Relaxed structures: ZnAl4Sb4S

Shear strain was applied to ZnAl4Sb4S between [0001] and [1-100]. The strain is the decrease of the right angle between them, in hundredths of a radian. Indices refer to the conventional cell of the ordered crystal (R3m). Only the atoms relaxed in the strained cells.

ZnAl4Sb4S (R3m), relaxed in r2SCAN+D3(BJ)-ATM (our DFT code):
{"group": "R3m", "cell": {"a": 4.281, "c": 51.655}, "sites": [["Al", "3a", 0, 0, 0.1969], ["Al", "3a", 0, 0, 0.3916], ["Al", "3a", 0, 0, 0.5996], ["Al", "3a", 0, 0, 0.7942], ["S", "3a", 0, 0, 0.3475], ["Sb", "3a", 0, 0, 0.1453], ["Sb", "3a", 0, 0, 0.5479], ["Sb", "3a", 0, 0, 0.7426], ["Sb", "3a", 0, 0, 0.9504], ["Zn", "3a", 0, 0, 0.0003]]}

ZnAl4Sb4S (R3m), relaxed in OFR2 (VASP):
{"group": "R3m", "cell": {"a": 4.279, "c": 51.582}, "sites": [["Al", "3a", 0, 0, 0.1969], ["Al", "3a", 0, 0, 0.3915], ["Al", "3a", 0, 0, 0.5997], ["Al", "3a", 0, 0, 0.7941], ["S", "3a", 0, 0, 0.3473], ["Sb", "3a", 0, 0, 0.1453], ["Sb", "3a", 0, 0, 0.548], ["Sb", "3a", 0, 0, 0.7425], ["Sb", "3a", 0, 0, 0.9505], ["Zn", "3a", 0, 0, 0.0004]]}

ZnAl4Sb4S (R3m), relaxed in HISS (our DFT code):
{"group": "R3m", "cell": {"a": 4.279, "c": 51.708}, "sites": [["Al", "3a", 0, 0, 0.1968], ["Al", "3a", 0, 0, 0.3918], ["Al", "3a", 0, 0, 0.5993], ["Al", "3a", 0, 0, 0.7943], ["S", "3a", 0, 0, 0.3479], ["Sb", "3a", 0, 0, 0.1453], ["Sb", "3a", 0, 0, 0.5478], ["Sb", "3a", 0, 0, 0.7428], ["Sb", "3a", 0, 0, 0.9501], ["Zn", "3a", 0, 0, 0.0001]]}

ZnAl4Sb4S (R3m), relaxed in LDA (CP2K):
{"group": "R3m", "cell": {"a": 4.24, "c": 51.152}, "sites": [["Al", "3a", 0, 0, 0.2059], ["Al", "3a", 0, 0, 0.4003], ["Al", "3a", 0, 0, 0.6086], ["Al", "3a", 0, 0, 0.8031], ["S", "3a", 0, 0, 0.6529], ["Sb", "3a", 0, 0, 0.0494], ["Sb", "3a", 0, 0, 0.2575], ["Sb", "3a", 0, 0, 0.452], ["Sb", "3a", 0, 0, 0.8547], ["Zn", "3a", 0, 0, 0.9994]]}

ZnAl4Sb4S (R3m), +1.12% shear strain between [0001] and [1-100], relaxed in HSE06 (our DFT code):
{"group": "Cm", "cell": {"a": 7.444, "b": 4.298, "c": 17.448, "beta": 97.53}, "sites": [["Al", "2a", 0.0995, 0.5, 0.7979], ["Al", "2a", 0.1972, 0, 0.5904], ["Al", "2a", 0.295, 0.5, 0.3829], ["Al", "2a", 0.3924, 0, 0.1754], ["S", "2a", 0.3484, 0, 0.0436], ["Sb", "2a", 0.0473, 0.5, 0.6433], ["Sb", "2a", 0.1451, 0, 0.4359], ["Sb", "2a", 0.2426, 0.5, 0.2284], ["Sb", "2a", 0.4494, 0.5, 0.8502], ["Zn", "2a", 0.4995, 0.5, 0.0006]]}

ZnAl4Sb4S (R3m), +1.12% shear strain between [0001] and [1-100], relaxed in PBEsol (our DFT code):
{"group": "Cm", "cell": {"a": 7.417, "b": 4.282, "c": 17.362, "beta": 97.54}, "sites": [["Al", "2a", 0.1003, 0.5, 0.7991], ["Al", "2a", 0.1974, 0, 0.5908], ["Al", "2a", 0.2947, 0.5, 0.3824], ["Al", "2a", 0.3916, 0, 0.1742], ["S", "2a", 0.3475, 0, 0.0415], ["Sb", "2a", 0.0476, 0.5, 0.6441], ["Sb", "2a", 0.1449, 0, 0.4359], ["Sb", "2a", 0.2418, 0.5, 0.2276], ["Sb", "2a", 0.4502, 0.5, 0.8517], ["Zn", "2a", 0.0002, 0, 0.0015]]}

ZnAl4Sb4S (R3m), +1.12% shear strain between [0001] and [1-100], relaxed in r2SCAN (our DFT code):
{"group": "Cm", "cell": {"a": 7.447, "b": 4.299, "c": 17.436, "beta": 97.54}, "sites": [["Al", "2a", 0.0999, 0.5, 0.7986], ["Al", "2a", 0.1973, 0, 0.5906], ["Al", "2a", 0.2949, 0.5, 0.3826], ["Al", "2a", 0.3921, 0, 0.1748], ["S", "2a", 0.3481, 0, 0.0428], ["Sb", "2a", 0.0474, 0.5, 0.6438], ["Sb", "2a", 0.145, 0, 0.4359], ["Sb", "2a", 0.2423, 0.5, 0.228], ["Sb", "2a", 0.4498, 0.5, 0.851], ["Zn", "2a", 0.4994, 0.5, 0.0006]]}

ZnAl4Sb4S (R3m), +1.12% shear strain between [0001] and [1-100], relaxed in r2SCAN+D3(BJ)-ATM (our DFT code):
{"group": "Cm", "cell": {"a": 7.416, "b": 4.281, "c": 17.367, "beta": 97.54}, "sites": [["Al", "2a", 0.0999, 0.5, 0.7987], ["Al", "2a", 0.1973, 0, 0.5906], ["Al", "2a", 0.2948, 0.5, 0.3826], ["Al", "2a", 0.392, 0, 0.1747], ["S", "2a", 0.3479, 0, 0.0425], ["Sb", "2a", 0.0474, 0.5, 0.6438], ["Sb", "2a", 0.145, 0, 0.4359], ["Sb", "2a", 0.2422, 0.5, 0.2279], ["Sb", "2a", 0.4498, 0.5, 0.8511], ["Zn", "2a", 0.4998, 0.5, 0.0008]]}

ZnAl4Sb4S (R3m), +1.12% shear strain between [0001] and [1-100], relaxed in HISS (our DFT code):
{"group": "Cm", "cell": {"a": 7.411, "b": 4.279, "c": 17.385, "beta": 97.53}, "sites": [["Al", "2a", 0.0995, 0.5, 0.798], ["Al", "2a", 0.1972, 0, 0.5904], ["Al", "2a", 0.295, 0.5, 0.3829], ["Al", "2a", 0.3924, 0, 0.1753], ["S", "2a", 0.3484, 0, 0.0436], ["Sb", "2a", 0.0473, 0.5, 0.6434], ["Sb", "2a", 0.1451, 0, 0.4359], ["Sb", "2a", 0.2426, 0.5, 0.2284], ["Sb", "2a", 0.4494, 0.5, 0.8504], ["Zn", "2a", 0.4992, 0.5, 0.0003]]}

ZnAl4Sb4S (R3m), +1.12% shear strain between [0001] and [1-100], relaxed in LDA (CP2K):
{"group": "Cm", "cell": {"a": 7.345, "b": 4.24, "c": 17.198, "beta": 97.54}, "sites": [["Al", "2a", 0.1002, 0.5, 0.7992], ["Al", "2a", 0.1974, 0, 0.5908], ["Al", "2a", 0.2947, 0.5, 0.3824], ["Al", "2a", 0.3917, 0, 0.1743], ["S", "2a", 0.3473, 0, 0.0413], ["Sb", "2a", 0.0476, 0.5, 0.6441], ["Sb", "2a", 0.145, 0, 0.4358], ["Sb", "2a", 0.2419, 0.5, 0.2274], ["Sb", "2a", 0.4501, 0.5, 0.8517], ["Zn", "2a", 0.0003, 0, 0.0017]]}

ZnAl4Sb4S (R3m), +2.25% shear strain between [0001] and [1-100], relaxed in HSE06 (our DFT code):
{"group": "Cm", "cell": {"a": 7.445, "b": 4.298, "c": 17.421, "beta": 96.9}, "sites": [["Al", "2a", 0.0997, 0.5, 0.7978], ["Al", "2a", 0.1976, 0, 0.5904], ["Al", "2a", 0.2957, 0.5, 0.3829], ["Al", "2a", 0.3931, 0, 0.1754], ["S", "2a", 0.3489, 0, 0.0436], ["Sb", "2a", 0.0467, 0.5, 0.6433], ["Sb", "2a", 0.1449, 0, 0.4359], ["Sb", "2a", 0.2424, 0.5, 0.2284], ["Sb", "2a", 0.4486, 0.5, 0.8502], ["Zn", "2a", 0.4985, 0.5, 0.0006]]}

ZnAl4Sb4S (R3m), +2.25% shear strain between [0001] and [1-100], relaxed in PBEsol (our DFT code):
{"group": "Cm", "cell": {"a": 7.418, "b": 4.282, "c": 17.336, "beta": 96.91}, "sites": [["Al", "2a", 0.1009, 0.5, 0.7991], ["Al", "2a", 0.1979, 0, 0.5908], ["Al", "2a", 0.2953, 0.5, 0.3824], ["Al", "2a", 0.3918, 0, 0.1742], ["S", "2a", 0.3478, 0, 0.0415], ["Sb", "2a", 0.0471, 0.5, 0.6441], ["Sb", "2a", 0.1446, 0, 0.4359], ["Sb", "2a", 0.2412, 0.5, 0.2276], ["Sb", "2a", 0.4499, 0.5, 0.8517], ["Zn", "2a", 0.4998, 0.5, 0.0014]]}

ZnAl4Sb4S (R3m), +2.25% shear strain between [0001] and [1-100], relaxed in r2SCAN (our DFT code):
{"group": "Cm", "cell": {"a": 7.447, "b": 4.299, "c": 17.409, "beta": 96.91}, "sites": [["Al", "2a", 0.1001, 0.5, 0.7986], ["Al", "2a", 0.1977, 0, 0.5906], ["Al", "2a", 0.2956, 0.5, 0.3826], ["Al", "2a", 0.3928, 0, 0.1748], ["S", "2a", 0.3486, 0, 0.0428], ["Sb", "2a", 0.0469, 0.5, 0.6438], ["Sb", "2a", 0.1448, 0, 0.4359], ["Sb", "2a", 0.2421, 0.5, 0.228], ["Sb", "2a", 0.4492, 0.5, 0.8509], ["Zn", "2a", 0.4984, 0.5, 0.0005]]}

ZnAl4Sb4S (R3m), +2.25% shear strain between [0001] and [1-100], relaxed in r2SCAN+D3(BJ)-ATM (our DFT code):
{"group": "Cm", "cell": {"a": 7.416, "b": 4.281, "c": 17.341, "beta": 96.9}, "sites": [["Al", "2a", 0.1002, 0.5, 0.7986], ["Al", "2a", 0.1977, 0, 0.5906], ["Al", "2a", 0.2955, 0.5, 0.3826], ["Al", "2a", 0.3925, 0, 0.1747], ["S", "2a", 0.3484, 0, 0.0425], ["Sb", "2a", 0.0469, 0.5, 0.6438], ["Sb", "2a", 0.1447, 0, 0.4359], ["Sb", "2a", 0.2418, 0.5, 0.2279], ["Sb", "2a", 0.4492, 0.5, 0.8511], ["Zn", "2a", 0.4992, 0.5, 0.0008]]}

ZnAl4Sb4S (R3m), +2.25% shear strain between [0001] and [1-100], relaxed in HISS (our DFT code):
{"group": "Cm", "cell": {"a": 7.412, "b": 4.279, "c": 17.358, "beta": 96.89}, "sites": [["Al", "2a", 0.0997, 0.5, 0.798], ["Al", "2a", 0.1976, 0, 0.5904], ["Al", "2a", 0.2958, 0.5, 0.3829], ["Al", "2a", 0.3932, 0, 0.1754], ["S", "2a", 0.349, 0, 0.0436], ["Sb", "2a", 0.0468, 0.5, 0.6434], ["Sb", "2a", 0.145, 0, 0.4359], ["Sb", "2a", 0.2426, 0.5, 0.2284], ["Sb", "2a", 0.4487, 0.5, 0.8504], ["Zn", "2a", 0.4978, 0.5, 0.0003]]}

ZnAl4Sb4S (R3m), +2.25% shear strain between [0001] and [1-100], relaxed in LDA (CP2K):
{"group": "Cm", "cell": {"a": 7.345, "b": 4.24, "c": 17.172, "beta": 96.91}, "sites": [["Al", "2a", 0.1006, 0.5, 0.7992], ["Al", "2a", 0.1978, 0, 0.5908], ["Al", "2a", 0.2954, 0.5, 0.3824], ["Al", "2a", 0.3921, 0, 0.1743], ["S", "2a", 0.3476, 0, 0.0413], ["Sb", "2a", 0.0471, 0.5, 0.6441], ["Sb", "2a", 0.1447, 0, 0.4358], ["Sb", "2a", 0.2414, 0.5, 0.2274], ["Sb", "2a", 0.4496, 0.5, 0.8516], ["Zn", "2a", 0.4999, 0.5, 0.0017]]}

ZnAl4Sb4S (R3m), +3.38% shear strain between [0001] and [1-100], relaxed in HSE06 (our DFT code):
{"group": "Cm", "cell": {"a": 7.445, "b": 4.298, "c": 17.395, "beta": 96.26}, "sites": [["Al", "2a", 0.0997, 0.5, 0.7978], ["Al", "2a", 0.198, 0, 0.5904], ["Al", "2a", 0.2966, 0.5, 0.3829], ["Al", "2a", 0.394, 0, 0.1755], ["S", "2a", 0.3496, 0, 0.0437], ["Sb", "2a", 0.0462, 0.5, 0.6433], ["Sb", "2a", 0.1448, 0, 0.4359], ["Sb", "2a", 0.2424, 0.5, 0.2285], ["Sb", "2a", 0.4478, 0.5, 0.8502], ["Zn", "2a", 0.4971, 0.5, 0.0005]]}

ZnAl4Sb4S (R3m), +3.38% shear strain between [0001] and [1-100], relaxed in PBEsol (our DFT code):
{"group": "Cm", "cell": {"a": 7.418, "b": 4.282, "c": 17.309, "beta": 96.27}, "sites": [["Al", "2a", 0.1014, 0.5, 0.799], ["Al", "2a", 0.1983, 0, 0.5907], ["Al", "2a", 0.2959, 0.5, 0.3824], ["Al", "2a", 0.3922, 0, 0.1742], ["S", "2a", 0.3481, 0, 0.0415], ["Sb", "2a", 0.0466, 0.5, 0.6441], ["Sb", "2a", 0.1442, 0, 0.4359], ["Sb", "2a", 0.2406, 0.5, 0.2276], ["Sb", "2a", 0.4495, 0.5, 0.8517], ["Zn", "2a", 0.4993, 0.5, 0.0014]]}

ZnAl4Sb4S (R3m), +3.38% shear strain between [0001] and [1-100], relaxed in r2SCAN (our DFT code):
{"group": "Cm", "cell": {"a": 7.448, "b": 4.299, "c": 17.382, "beta": 96.27}, "sites": [["Al", "2a", 0.1003, 0.5, 0.7985], ["Al", "2a", 0.1981, 0, 0.5906], ["Al", "2a", 0.2964, 0.5, 0.3827], ["Al", "2a", 0.3935, 0, 0.1749], ["S", "2a", 0.3492, 0, 0.0429], ["Sb", "2a", 0.0464, 0.5, 0.6437], ["Sb", "2a", 0.1447, 0, 0.4359], ["Sb", "2a", 0.242, 0.5, 0.228], ["Sb", "2a", 0.4485, 0.5, 0.8509], ["Zn", "2a", 0.4971, 0.5, 0.0005]]}

ZnAl4Sb4S (R3m), +3.38% shear strain between [0001] and [1-100], relaxed in r2SCAN+D3(BJ)-ATM (our DFT code):
{"group": "Cm", "cell": {"a": 7.417, "b": 4.281, "c": 17.314, "beta": 96.27}, "sites": [["Al", "2a", 0.1005, 0.5, 0.7986], ["Al", "2a", 0.1981, 0, 0.5906], ["Al", "2a", 0.2962, 0.5, 0.3826], ["Al", "2a", 0.3931, 0, 0.1747], ["S", "2a", 0.3489, 0, 0.0425], ["Sb", "2a", 0.0464, 0.5, 0.6438], ["Sb", "2a", 0.1445, 0, 0.4359], ["Sb", "2a", 0.2416, 0.5, 0.228], ["Sb", "2a", 0.4486, 0.5, 0.8511], ["Zn", "2a", 0.4982, 0.5, 0.0008]]}

ZnAl4Sb4S (R3m), +3.38% shear strain between [0001] and [1-100], relaxed in OFR2 (VASP):
{"group": "Cm", "cell": {"a": 7.413, "b": 4.279, "c": 17.291, "beta": 96.27}, "sites": [["Al", "2a", 0.1, 0.5, 0.7989], ["Al", "2a", 0.1977, 0, 0.5907], ["Al", "2a", 0.2975, 0.5, 0.3824], ["Al", "2a", 0.3942, 0, 0.1744], ["S", "2a", 0.3478, 0, 0.0419], ["Sb", "2a", 0.0459, 0.5, 0.644], ["Sb", "2a", 0.1457, 0, 0.4358], ["Sb", "2a", 0.2427, 0.5, 0.2276], ["Sb", "2a", 0.4481, 0.5, 0.8516], ["Zn", "2a", 0.4966, 0.5, 0.0012]]}

ZnAl4Sb4S (R3m), +3.38% shear strain between [0001] and [1-100], relaxed in HISS (our DFT code):
{"group": "Cm", "cell": {"a": 7.412, "b": 4.279, "c": 17.332, "beta": 96.25}, "sites": [["Al", "2a", 0.0997, 0.5, 0.7979], ["Al", "2a", 0.198, 0, 0.5904], ["Al", "2a", 0.2967, 0.5, 0.3829], ["Al", "2a", 0.3943, 0, 0.1754], ["S", "2a", 0.3497, 0, 0.0437], ["Sb", "2a", 0.0463, 0.5, 0.6434], ["Sb", "2a", 0.145, 0, 0.4359], ["Sb", "2a", 0.2427, 0.5, 0.2284], ["Sb", "2a", 0.4478, 0.5, 0.8503], ["Zn", "2a", 0.496, 0.5, 0.0003]]}

ZnAl4Sb4S (R3m), +3.38% shear strain between [0001] and [1-100], relaxed in LDA (CP2K):
{"group": "Cm", "cell": {"a": 7.346, "b": 4.24, "c": 17.145, "beta": 96.27}, "sites": [["Al", "2a", 0.101, 0.5, 0.7991], ["Al", "2a", 0.1982, 0, 0.5908], ["Al", "2a", 0.296, 0.5, 0.3824], ["Al", "2a", 0.3925, 0, 0.1743], ["S", "2a", 0.3479, 0, 0.0413], ["Sb", "2a", 0.0466, 0.5, 0.6441], ["Sb", "2a", 0.1444, 0, 0.4358], ["Sb", "2a", 0.241, 0.5, 0.2275], ["Sb", "2a", 0.4491, 0.5, 0.8516], ["Zn", "2a", 0.4994, 0.5, 0.0017]]}
